Relaxed point defects in Y4Zr5W2C8 (C2/m)

Each is one defect in a periodic cell, named by the atoms that it adds and removes. Nearby atoms may have rearranged, and its site needn't be the most stable one. Unless it was free, the lattice is the bulk crystal's, which may come from another functional.

One interstitial He atom (C16HeW4Y8Zr10), relaxed in r2SCAN with the lattice free:
39
Lattice="0.0014 -6.6885 0.0013 -8.5617 1.6738 -0.0032 2.4542 0.0014 -10.9593" pbc="T T T"
Y -3.31 -3.345 -10.678
Y -3.333 -0.004 -10.678
C -2.07 -5.016 -9.502
C -2.065 -1.673 -9.501
Y -6.327 -0.003 -8.366
Y -6.332 -3.346 -8.344
Zr -0.883 -3.344 -8.215
Zr -0.889 -0.002 -8.217
W -3.521 -5.012 -7.931
W -3.521 -1.679 -7.933
C 0.212 -5.019 -6.966
C 0.21 -1.674 -6.97
C -5.405 -5.017 -6.946
C -2.693 -3.346 -6.934
C -5.406 -1.673 -6.947
C -2.696 -0.001 -6.937
Zr -1.656 -5.018 -5.573
Zr -1.658 -1.672 -5.571
Zr -4.552 -3.345 -5.521
Zr 1.177 -3.345 -5.545
Zr -4.551 -0.002 -5.525
Zr 1.176 -0.003 -5.547
C -3.515 -5.017 -4.16
C -3.513 -1.673 -4.158
C -6.42 -3.343 -4.127
C -0.803 -3.346 -4.148
C -6.42 0 -4.125
C -0.804 0 -4.149
W -2.688 -3.351 -3.163
W -2.69 0.005 -3.163
Zr -5.326 -5.018 -2.879
Zr -5.321 -1.672 -2.879
Y 0.124 -5.017 -2.75
Y 0.117 -1.672 -2.731
C -4.138 -3.346 -1.592
C -4.143 -0.001 -1.595
Y -2.9 -5.017 -0.415
Y -2.877 -1.67 -0.417
He -0.018 -5.02 -0.115
